Relaxed structures from a DFT study of an O vacancy near the interface of SiO2 on the polar faces of GaN

They can include metastable forms and reference structures, such as a clean host or a free molecule. Learned potentials proposed many of the starting structures, and made any amorphous part.

A periodic cell (Ga79H6N75O72Si33, charge +1, net moment 1 μB), relaxed in r2SCAN:
265
Lattice="11.4786 0 0 -0.4415 11.4701 0 0.483 -0.349 25.1699" pbc="T T T"
N 2.273 8.879 0.445
N 8.434 7.254 0.522
N 4.578 11.144 0.588
N 9.364 4.213 0.703
N 6.237 4.909 0.748
N 3.209 5.761 0.711
N 0.101 6.503 0.722
N 5.389 8.044 0.689
N 10.692 9.59 0.826
N 7.701 10.364 0.791
N 1.867 0.483 0.855
N 10.298 1.212 0.909
N 7.186 1.948 0.889
N 0.994 3.492 0.853
N 4.098 2.751 0.971
Ga 4.054 9.383 1.22
Ga 3.703 0.911 1.349
Ga 7.999 5.463 1.275
Ga 1.865 7.085 1.275
Ga 10.24 7.766 1.264
Ga 7.171 8.582 1.344
Ga 1.003 10.119 1.342
Ga 6.747 0.134 1.37
Ga 8.963 2.457 1.442
Ga 2.748 4.022 1.439
Ga 11.107 4.76 1.375
Ga 4.983 6.229 1.375
Ga 0.546 1.729 1.513
Ga 5.871 3.209 1.528
Ga 9.427 10.91 1.484
N 1.889 7.073 3.249
N 10.242 7.802 3.248
N 4.08 9.345 3.216
N 6.747 0.143 3.332
N 3.669 0.914 3.329
N 11.137 4.748 3.328
N 8.052 5.523 3.258
N 4.979 6.282 3.312
N 7.179 8.565 3.284
N 1.008 10.096 3.292
N 0.573 1.702 3.428
N 8.945 2.462 3.39
N 5.865 3.215 3.438
N 2.757 4.004 3.371
N 9.403 10.87 3.408
Ga 3.209 5.798 3.948
Ga 0.112 6.549 3.909
Ga 8.498 7.286 3.942
Ga 5.402 8.076 3.925
Ga 2.34 8.842 3.933
Ga 1.904 0.403 3.973
Ga 10.278 1.191 4.029
Ga 7.186 1.922 4.01
Ga 4.079 2.704 3.998
Ga 0.992 3.498 4.005
Ga 9.365 4.263 3.97
Ga 6.309 5.022 3.982
Ga 10.727 9.568 3.954
Ga 7.628 10.342 3.979
Ga 4.538 11.105 3.957
N 1.893 0.403 5.926
N 7.181 1.934 5.947
N 4.083 2.714 5.947
N 0.997 3.483 5.937
N 9.369 4.261 5.92
N 6.307 5.024 5.928
N 3.23 5.791 5.891
N 0.128 6.548 5.88
N 8.504 7.297 5.903
N 5.425 8.074 5.895
N 2.35 8.851 5.892
N 10.744 9.582 5.906
N 7.639 10.344 5.931
N 4.548 11.109 5.921
N 10.288 1.182 5.977
Ga 3.655 0.915 6.547
Ga 2.76 4.02 6.541
Ga 11.145 4.758 6.526
Ga 1.909 7.064 6.507
Ga 10.268 7.814 6.54
Ga 6.759 0.147 6.569
Ga 0.593 1.691 6.574
Ga 8.945 2.468 6.551
Ga 5.865 3.236 6.553
Ga 8.056 5.528 6.596
Ga 4.988 6.295 6.569
Ga 7.188 8.568 6.573
Ga 4.111 9.331 6.574
Ga 1.016 10.098 6.576
Ga 9.415 10.842 6.563
N 1.941 7.072 8.437
N 6.776 0.151 8.522
N 3.653 0.922 8.499
N 0.617 1.687 8.547
N 8.94 2.46 8.486
N 5.862 3.242 8.502
N 2.744 4.039 8.478
N 11.143 4.744 8.469
N 5.005 6.291 8.532
N 10.267 7.82 8.493
N 7.206 8.573 8.539
N 9.443 10.832 8.517
N 8.047 5.521 8.562
N 4.13 9.328 8.55
N 1.024 10.104 8.556
Ga 4.065 2.749 9.049
Ga 0.168 6.549 8.995
Ga 10.278 1.183 9.057
Ga 7.176 1.955 9.136
Ga 1.002 3.509 9.136
Ga 9.383 4.231 9.14
Ga 4.556 11.147 9.111
Ga 1.93 0.397 9.21
Ga 6.278 5.001 9.234
Ga 3.231 5.8 9.168
Ga 8.519 7.299 9.202
Ga 5.47 8.045 9.207
Ga 2.342 8.817 9.167
Ga 10.756 9.56 9.223
Ga 7.68 10.354 9.181
N 4.006 2.783 10.933
N 0.243 6.551 10.859
N 10.284 1.189 10.964
N 7.148 1.957 11.086
N 9.378 4.206 11.087
N 3.252 5.799 11.092
N 2.381 8.834 11.134
N 7.743 10.379 11.126
N 4.54 11.175 11.075
N 0.949 3.505 11.152
N 8.52 7.281 11.183
N 5.496 8.069 11.231
N 10.806 9.495 11.244
N 1.951 0.413 11.321
N 6.236 4.971 11.251
Ga 0.531 1.675 11.524
Ga 4.151 9.371 11.484
Ga 11.124 4.876 11.584
Ga 6.799 0.163 11.71
Ga 3.775 1.069 11.721
Ga 8.94 2.416 11.704
Ga 5.745 3.133 11.702
Ga 10.362 7.619 11.662
Ga 9.533 10.887 11.738
Ga 2.758 4.038 11.773
Ga 8.034 5.461 11.772
Ga 1.911 7.017 11.788
Ga 4.936 6.287 11.95
Ga 7.279 8.63 11.896
Ga 1.079 10.036 11.985
O 10.649 6.073 13.043
O 4.912 2.028 13.172
O 10.706 0.023 13.343
H 2.743 3.944 13.296
H 1.703 6.902 13.295
O 8.837 1.917 13.445
O 6.025 11.15 13.401
O 8.201 5.306 13.57
O 7.402 8.913 13.704
O 4.82 6.349 13.786
O 1.362 9.686 13.764
Si 9.641 5.565 14.22
Si 9.664 0.831 14.307
Si 6.918 10.288 14.427
Si 4.979 2.38 14.776
O 6.09 3.582 14.863
O 10.209 4.208 14.863
O 3.186 8.05 14.927
O 8.213 11.174 14.921
Si 2.26 9.36 15.046
Si 3.952 6.633 15.112
O 3.542 2.89 15.295
O 2.82 5.46 15.309
O 9.669 6.78 15.298
O 3.254 10.621 15.284
O 10.51 1.628 15.457
O 1.017 3.401 15.599
O 5.374 1.111 15.681
O 5.88 10.089 15.68
Si 10.92 3.15 15.851
Si 2.503 3.977 15.871
O 7.359 5.86 16.019
Si 6.814 4.308 16.117
Si 4.617 11.033 16.064
Si 8.52 6.944 16.404
O 1.345 9.106 16.418
O 4.805 6.735 16.533
O 8.018 3.363 16.615
O 8.157 8.525 16.562
O 10.405 9.946 17.087
O 5.692 4.402 17.294
O 10.449 3.386 17.407
O 2.627 4.054 17.467
Si 8.83 9.667 17.486
Si 0.435 9.673 17.578
O 4.326 10.862 17.642
O 7.958 10.977 17.589
Si 5.322 5.893 17.84
O 9.122 6.546 17.862
Si 8.92 3.246 17.968
Si 7.522 0.721 18.201
O 1.143 10.892 18.375
O 8.624 1.829 18.69
O 6.634 6.4 18.707
Si 2.761 4.868 18.828
O 4.106 5.766 18.894
O 1.515 5.945 18.931
O 8.449 4.371 19.037
O 0.1 8.54 18.97
O 8.961 9.16 19.04
Si 8.177 5.965 19.05
Si 4.961 -0.172 19.188
O 6.541 0.182 19.405
O 4.055 1.169 19.421
Si 1.01 7.202 19.787
Si 1.294 -0.103 19.93
O 2.832 3.702 19.936
Si 10.249 9.411 19.934
O 4.058 10.009 20.085
O 10.755 10.924 20.09
O 1.641 1.428 20.247
Si 3.122 2.159 20.326
O 2.279 8.006 20.319
O 8.697 6.529 20.477
O 11.383 6.59 20.801
Si 2.885 9.375 20.998
O 1.666 10.447 20.971
O 10.077 8.663 21.314
Si 9.925 7.041 21.383
O 3.885 2.282 21.736
O 5.299 0.08 22.318
O 3.226 8.964 22.52
Si 4.791 1.512 22.827
O 9.672 6.643 22.917
O 5.749 8.986 23.403
O 4.931 4.511 23.492
O 11.08 4.557 23.544
O 2.333 5.061 23.541
O 1.107 7.646 23.501
O 9.754 2.232 23.622
O 6.016 2.252 23.591
O 8.351 4.405 23.624
O 7.782 -0.239 23.744
O 1.109 1.213 23.722
O 6.973 6.601 23.667
O 8.409 8.661 23.684
O 4.266 6.939 23.797
Si 2.25 8.717 23.823
Ga 5.587 10.732 23.759
O 9.917 10.68 23.796
Ga 0.763 5.885 23.948
O 1.593 10.217 23.866
O 3.676 1.038 23.968
Ga 6.597 4.014 23.978
Si 8.516 7.086 23.968
Ga 10.847 0.915 24.113
Si 9.781 3.771 24.052
Si 3.777 5.405 24.086
Si 5.722 7.587 24.091
Si 8.447 10.184 24.189
Si 2.282 0.292 24.271
H 7.648 1.576 25.032
H 1.482 3.086 25
H 11.125 9.362 24.979
H 4.668 2.429 25.127

A periodic cell (Ga79H6N75O72Si33, charge +1, net moment 1 μB), relaxed in r2SCAN:
265
Lattice="11.4786 0 0 -0.4415 11.4701 0 0.483 -0.349 25.1699" pbc="T T T"
N 2.311 8.879 0.437
N 8.476 7.268 0.479
N 4.607 11.143 0.598
N 9.393 4.221 0.678
N 6.268 4.92 0.734
N 3.234 5.764 0.709
N 0.129 6.513 0.708
N 5.426 8.046 0.679
N 1.906 0.499 0.842
N 1.02 3.501 0.839
N 10.725 9.606 0.806
N 7.743 10.382 0.789
N 10.325 1.216 0.879
N 7.211 1.957 0.883
N 4.124 2.759 0.963
Ga 8.031 5.48 1.248
Ga 10.273 7.776 1.245
Ga 4.084 9.377 1.22
Ga 1.891 7.088 1.267
Ga 7.21 8.585 1.322
Ga 1.041 10.129 1.323
Ga 6.777 0.145 1.373
Ga 3.735 0.92 1.354
Ga 8.989 2.468 1.422
Ga 2.772 4.028 1.436
Ga 11.133 4.772 1.356
Ga 5.009 6.234 1.367
Ga 0.574 1.737 1.494
Ga 5.896 3.222 1.517
Ga 9.465 10.92 1.484
N 8.07 5.531 3.238
N 1.905 7.075 3.244
N 10.261 7.809 3.231
N 4.098 9.347 3.212
N 6.764 0.148 3.328
N 3.688 0.921 3.326
N 11.154 4.754 3.31
N 4.994 6.286 3.304
N 7.199 8.57 3.265
N 1.029 10.102 3.275
N 0.589 1.708 3.41
N 8.962 2.468 3.372
N 5.878 3.222 3.428
N 2.772 4.008 3.365
N 9.424 10.876 3.401
Ga 3.223 5.8 3.946
Ga 0.126 6.552 3.9
Ga 8.518 7.292 3.928
Ga 5.421 8.078 3.915
Ga 2.354 8.844 3.927
Ga 10.749 9.57 3.942
Ga 1.919 0.408 3.962
Ga 10.295 1.201 4.019
Ga 7.201 1.931 3.998
Ga 4.093 2.712 3.997
Ga 1.004 3.505 3.994
Ga 9.382 4.272 3.954
Ga 6.327 5.029 3.97
Ga 7.644 10.345 3.966
Ga 4.553 11.108 3.952
N 1.898 0.405 5.913
N 7.181 1.94 5.934
N 4.082 2.719 5.945
N 0.999 3.487 5.925
N 9.377 4.27 5.905
N 6.311 5.027 5.916
N 3.232 5.788 5.891
N 0.131 6.545 5.871
N 8.512 7.3 5.891
N 5.432 8.073 5.885
N 2.353 8.85 5.887
N 10.752 9.58 5.893
N 7.642 10.346 5.917
N 4.55 11.113 5.914
N 10.291 1.187 5.963
Ga 3.655 0.917 6.545
Ga 8.945 2.478 6.532
Ga 5.863 3.242 6.545
Ga 11.151 4.757 6.53
Ga 1.908 7.061 6.505
Ga 10.277 7.813 6.533
Ga 9.421 10.842 6.539
Ga 6.761 0.152 6.554
Ga 0.6 1.697 6.564
Ga 2.753 4.019 6.551
Ga 8.059 5.531 6.585
Ga 4.989 6.293 6.563
Ga 7.194 8.568 6.559
Ga 4.115 9.331 6.561
Ga 1.02 10.104 6.569
N 1.927 7.062 8.436
N 6.767 0.154 8.51
N 3.64 0.92 8.497
N 0.61 1.687 8.524
N 8.926 2.476 8.461
N 5.845 3.249 8.495
N 2.718 4.029 8.493
N 11.142 4.735 8.478
N 4.991 6.286 8.527
N 10.268 7.813 8.49
N 7.201 8.571 8.525
N 4.126 9.327 8.536
N 1.019 10.108 8.549
N 9.439 10.829 8.489
N 8.035 5.524 8.551
Ga 10.271 1.192 9.009
Ga 0.161 6.537 9.014
Ga 7.165 1.965 9.111
Ga 4.05 2.747 9.052
Ga 9.375 4.242 9.134
Ga 2.334 8.811 9.142
Ga 7.676 10.356 9.15
Ga 4.544 11.147 9.099
Ga 1.908 0.41 9.224
Ga 0.977 3.48 9.186
Ga 6.266 5.003 9.236
Ga 3.217 5.79 9.173
Ga 8.516 7.297 9.189
Ga 5.461 8.041 9.189
Ga 10.75 9.56 9.202
N 10.232 1.202 10.889
N 3.983 2.775 10.938
N 0.221 6.537 10.888
N 7.123 1.97 11.06
N 9.355 4.229 11.081
N 3.226 5.781 11.096
N 2.372 8.814 11.099
N 7.738 10.379 11.1
N 4.527 11.166 11.073
N 0.897 3.451 11.219
N 8.514 7.276 11.167
N 5.482 8.061 11.21
N 10.791 9.504 11.248
N 1.925 0.412 11.299
N 6.213 4.974 11.263
Ga 4.133 9.358 11.457
Ga 8.915 2.432 11.645
Ga 11.1 4.865 11.629
Ga 6.789 0.172 11.657
Ga 3.746 1.058 11.716
Ga 0.435 1.592 11.695
Ga 5.718 3.131 11.703
Ga 10.344 7.62 11.671
Ga 9.534 10.92 11.663
Ga 2.72 4.016 11.788
Ga 8.014 5.467 11.783
Ga 1.9 7.012 11.794
Ga 7.27 8.621 11.848
Ga 1.093 10.038 11.939
Ga 4.904 6.29 11.96
O 10.623 6.076 13.105
O 10.939 0.34 13.183
O 4.896 2.013 13.18
H 2.757 3.959 13.313
H 1.717 6.928 13.307
O 8.9 2.017 13.415
O 6.127 11.268 13.385
O 8.165 5.356 13.585
O 7.399 8.905 13.648
O 1.426 9.692 13.694
O 4.74 6.462 13.788
Si 9.775 0.933 14.214
Si 9.579 5.633 14.282
Si 7.013 10.324 14.326
O 8.444 11.103 14.654
Si 4.965 2.352 14.786
O 6.082 3.553 14.892
Si 2.254 9.431 15.036
O 10.104 4.312 15.05
O 3.061 8.03 15.12
O 3.384 10.605 15.138
Si 3.911 6.649 15.16
O 3.506 2.834 15.287
O 2.84 5.421 15.344
O 9.553 6.892 15.335
O 10.515 1.678 15.45
O 0.969 3.463 15.648
O 6 10.114 15.597
O 5.422 1.115 15.72
Si 10.879 3.193 15.92
Si 2.5 3.944 15.899
Si 4.7 11.005 15.99
O 7.429 5.704 16.123
Si 6.802 4.181 16.199
O 1.257 9.502 16.323
O 4.843 6.691 16.541
Si 8.509 6.864 16.553
O 7.902 3.12 16.742
O 8.057 8.416 16.942
O 7.829 11.066 17.197
O 5.646 4.32 17.329
O 10.301 9.778 17.29
O 10.379 3.272 17.487
O 2.665 3.966 17.487
Si 8.736 9.757 17.508
O 4.378 10.761 17.562
Si 0.405 9.535 17.664
Si 5.303 5.826 17.855
O 9.164 6.365 17.947
Si 8.864 3.07 18.052
O 0.463 8.139 18.485
O 0.859 10.789 18.593
Si 7.995 0.194 18.686
O 6.638 6.292 18.718
O 8.673 1.633 18.826
Si 2.78 4.761 18.867
O 4.088 5.721 18.901
Si 4.944 -0.259 19.105
O 8.371 4.194 19.112
O 1.497 5.718 19.078
Si 8.157 5.805 19.103
O 6.553 0.043 19.327
O 4.15 1.133 19.333
O 8.53 10.33 19.267
Si 1.048 7.155 19.645
O 2.912 3.583 19.94
Si 1.194 -0.178 20.139
O 3.977 9.995 20.051
Si 3.232 2.06 20.32
O 2.337 7.886 20.29
O 1.791 1.294 20.377
O 8.645 6.434 20.498
O 11.099 -0.21 20.571
O 11.341 6.816 20.714
Si 9.372 10.322 20.813
O 9.714 8.777 20.993
Si 2.844 9.267 20.974
O 1.556 10.252 21.06
Si 9.869 7.181 21.249
O 4.064 2.246 21.68
O 5.383 0.053 22.329
O 3.265 8.912 22.498
Si 4.894 1.496 22.825
O 9.711 6.788 22.818
O 5.774 8.981 23.395
O 4.941 4.471 23.506
O 11.081 4.621 23.514
O 2.351 5.077 23.54
O 1.115 7.684 23.515
O 6.107 2.247 23.593
O 9.81 2.26 23.583
O 8.384 4.436 23.599
O 7.016 6.613 23.639
O 1.157 1.214 23.706
O 8.405 8.7 23.684
O 9.92 10.71 23.703
O 7.797 -0.213 23.765
O 4.315 6.918 23.79
Si 2.294 8.721 23.807
Ga 5.609 10.713 23.794
O 3.734 1.058 23.941
Ga 0.783 5.921 23.92
Si 8.562 7.115 23.915
O 1.673 10.232 23.861
Si 9.812 3.798 24.024
Ga 6.633 4.027 23.967
Ga 10.891 0.935 24.088
Si 3.801 5.397 24.083
Si 5.76 7.581 24.082
Si 8.467 10.214 24.196
Si 2.343 0.309 24.256
H 7.655 1.582 25.027
H 1.516 3.101 24.985
H 11.168 9.365 24.958
H 4.679 2.438 25.119

A periodic cell (Ga79H6N75O72Si33), relaxed in r2SCAN:
265
Lattice="11.4786 0 0 -0.4415 11.4701 0 0.483 -0.349 25.1699" pbc="T T T"
N 2.315 8.883 0.439
N 8.478 7.267 0.481
N 4.604 11.148 0.611
N 9.39 4.228 0.691
N 6.263 4.925 0.739
N 3.233 5.769 0.713
N 0.128 6.517 0.71
N 5.427 8.047 0.689
N 1.02 3.507 0.848
N 10.733 9.604 0.827
N 7.742 10.374 0.821
N 1.905 0.503 0.853
N 10.328 1.234 0.907
N 7.211 1.968 0.904
N 4.123 2.763 0.97
Ga 8.028 5.487 1.246
Ga 10.27 7.778 1.246
Ga 4.085 9.382 1.218
Ga 1.888 7.095 1.262
Ga 7.213 8.584 1.325
Ga 1.046 10.13 1.324
Ga 6.782 0.146 1.366
Ga 3.736 0.922 1.356
Ga 8.989 2.476 1.435
Ga 2.772 4.034 1.437
Ga 11.132 4.779 1.356
Ga 5.007 6.239 1.369
Ga 0.577 1.743 1.504
Ga 5.894 3.228 1.523
Ga 9.468 10.926 1.48
N 8.068 5.534 3.243
N 1.904 7.078 3.246
N 10.259 7.81 3.238
N 4.098 9.348 3.218
N 6.763 0.151 3.334
N 3.687 0.924 3.334
N 11.153 4.757 3.315
N 4.992 6.288 3.31
N 7.198 8.568 3.275
N 1.031 10.104 3.283
N 0.592 1.711 3.422
N 8.96 2.473 3.387
N 5.876 3.226 3.436
N 2.771 4.011 3.369
N 9.426 10.88 3.408
Ga 3.221 5.804 3.947
Ga 0.126 6.555 3.9
Ga 8.516 7.294 3.932
Ga 5.421 8.081 3.917
Ga 2.354 8.846 3.929
Ga 10.749 9.573 3.941
Ga 1.92 0.41 3.966
Ga 10.295 1.203 4.02
Ga 7.198 1.932 4
Ga 4.091 2.714 3.999
Ga 1.004 3.509 3.997
Ga 9.381 4.277 3.957
Ga 6.325 5.032 3.972
Ga 7.645 10.348 3.962
Ga 4.554 11.111 3.952
N 1.897 0.405 5.919
N 7.178 1.941 5.939
N 4.08 2.72 5.95
N 0.999 3.488 5.929
N 9.376 4.273 5.91
N 6.31 5.029 5.92
N 3.231 5.789 5.894
N 0.131 6.547 5.875
N 8.511 7.301 5.897
N 5.43 8.074 5.89
N 2.352 8.851 5.891
N 10.752 9.581 5.896
N 7.641 10.346 5.919
N 4.549 11.114 5.918
N 10.291 1.188 5.968
Ga 3.654 0.918 6.548
Ga 8.944 2.479 6.531
Ga 5.862 3.243 6.547
Ga 11.151 4.758 6.532
Ga 1.908 7.062 6.508
Ga 10.276 7.814 6.535
Ga 9.42 10.842 6.538
Ga 6.76 0.152 6.555
Ga 0.599 1.697 6.566
Ga 2.752 4.02 6.554
Ga 8.057 5.533 6.587
Ga 4.987 6.295 6.565
Ga 7.192 8.57 6.561
Ga 4.114 9.333 6.564
Ga 1.019 10.104 6.573
N 1.926 7.063 8.439
N 6.766 0.153 8.511
N 3.639 0.92 8.499
N 0.61 1.686 8.526
N 8.924 2.475 8.46
N 5.843 3.248 8.496
N 2.715 4.029 8.496
N 11.142 4.735 8.479
N 4.989 6.286 8.529
N 10.267 7.814 8.492
N 7.199 8.57 8.528
N 4.123 9.328 8.537
N 9.438 10.826 8.489
N 8.032 5.524 8.553
N 1.017 10.107 8.554
Ga 10.269 1.19 9.008
Ga 0.16 6.537 9.015
Ga 7.163 1.965 9.112
Ga 4.048 2.746 9.055
Ga 9.374 4.241 9.131
Ga 2.333 8.812 9.148
Ga 4.542 11.146 9.102
Ga 1.907 0.41 9.231
Ga 0.975 3.478 9.192
Ga 6.264 5.002 9.238
Ga 3.215 5.789 9.176
Ga 8.515 7.296 9.191
Ga 5.458 8.04 9.193
Ga 10.748 9.559 9.208
Ga 7.675 10.355 9.152
N 10.228 1.199 10.884
N 3.982 2.774 10.94
N 0.221 6.537 10.887
N 7.121 1.969 11.06
N 9.354 4.228 11.074
N 3.224 5.778 11.098
N 2.371 8.813 11.105
N 7.737 10.377 11.1
N 4.525 11.165 11.073
N 0.894 3.446 11.221
N 8.512 7.274 11.167
N 5.478 8.059 11.209
N 1.925 0.411 11.301
N 6.212 4.971 11.261
N 10.788 9.502 11.254
Ga 4.132 9.359 11.467
Ga 8.915 2.433 11.64
Ga 11.099 4.862 11.629
Ga 6.789 0.171 11.66
Ga 3.746 1.058 11.724
Ga 0.428 1.585 11.713
Ga 5.717 3.129 11.71
Ga 10.343 7.614 11.68
Ga 9.531 10.921 11.667
Ga 2.717 4.013 11.79
Ga 8.014 5.464 11.781
Ga 1.898 7.01 11.798
Ga 7.266 8.617 11.849
Ga 1.091 10.037 11.949
Ga 4.903 6.285 11.964
O 10.616 6.072 13.095
O 10.97 0.372 13.17
O 4.896 2.016 13.179
H 2.754 3.956 13.313
H 1.709 6.92 13.309
O 8.911 2.025 13.408
O 6.114 11.253 13.381
O 8.17 5.332 13.577
O 7.374 8.886 13.647
O 1.41 9.679 13.699
O 4.75 6.438 13.789
Si 9.786 0.937 14.204
Si 9.579 5.62 14.282
Si 7.01 10.314 14.324
O 8.464 11.082 14.566
Si 4.968 2.356 14.79
O 6.086 3.553 14.886
O 10.12 4.297 15.03
Si 2.26 9.426 15.036
O 3.079 8.028 15.085
O 3.393 10.602 15.094
Si 3.915 6.641 15.16
O 3.507 2.839 15.281
O 2.833 5.421 15.33
O 9.558 6.881 15.319
O 10.517 1.671 15.446
O 5.998 10.116 15.592
O 5.418 1.112 15.712
O 0.973 3.453 15.651
Si 10.881 3.185 15.925
Si 2.499 3.946 15.902
Si 4.692 11.001 15.981
O 7.425 5.715 16.101
Si 6.811 4.19 16.194
O 1.297 9.488 16.335
O 4.834 6.685 16.544
Si 8.504 6.884 16.537
O 7.914 3.132 16.729
O 8.054 8.428 16.883
O 7.883 11.107 17.107
O 10.316 9.728 17.189
O 5.649 4.321 17.318
O 10.378 3.269 17.483
O 2.673 3.98 17.484
Si 8.75 9.765 17.492
O 4.329 10.748 17.537
Si 0.39 9.512 17.653
Si 5.313 5.822 17.859
O 9.163 6.371 17.923
Si 8.861 3.051 18.055
O 0.463 8.104 18.457
Si 8.042 0.138 18.648
O 0.835 10.755 18.593
O 6.648 6.288 18.71
O 8.666 1.616 18.804
Si 2.789 4.756 18.878
O 4.102 5.712 18.91
O 8.381 4.199 19.101
O 1.511 5.712 19.097
Si 8.177 5.814 19.098
O 8.522 10.249 19.142
Si 4.518 11.199 19.081
O 6.563 0.024 19.239
O 4.166 1.121 19.331
Si 1.04 7.155 19.647
O 2.926 3.563 19.93
O 3.995 9.988 20.04
Si 1.132 -0.198 20.141
O 1.775 1.279 20.335
Si 3.216 2.028 20.303
O 2.33 7.899 20.28
O 8.664 6.45 20.486
O 11.073 -0.23 20.589
O 11.347 6.807 20.723
O 9.759 8.821 20.983
Si 2.842 9.283 20.957
Si 9.232 10.412 21.02
O 1.575 10.279 21.061
Si 9.874 7.253 21.229
O 4.028 2.221 21.683
O 5.388 0.057 22.336
O 3.261 8.914 22.488
Si 4.883 1.496 22.821
O 9.708 6.806 22.808
O 5.766 8.993 23.417
O 4.936 4.481 23.508
O 11.079 4.619 23.531
O 2.345 5.09 23.547
O 1.112 7.694 23.527
O 6.09 2.256 23.595
O 9.802 2.258 23.611
O 8.379 4.436 23.612
O 7.016 6.616 23.644
O 1.158 1.231 23.732
O 8.382 8.708 23.716
O 4.317 6.926 23.798
Si 2.295 8.73 23.795
Ga 5.624 10.728 23.793
O 7.797 -0.173 23.874
Ga 0.771 5.934 23.91
Si 8.567 7.124 23.904
O 1.675 10.239 23.872
O 9.965 10.686 23.857
O 3.737 1.056 23.956
Si 9.807 3.799 24.034
Ga 6.627 4.03 23.964
Ga 10.891 0.94 24.102
Si 3.797 5.407 24.084
Si 5.764 7.588 24.087
Si 8.47 10.222 24.212
Si 2.343 0.315 24.264
H 7.664 1.585 25.047
H 1.514 3.101 24.994
H 11.162 9.375 24.98
H 4.681 2.438 25.125
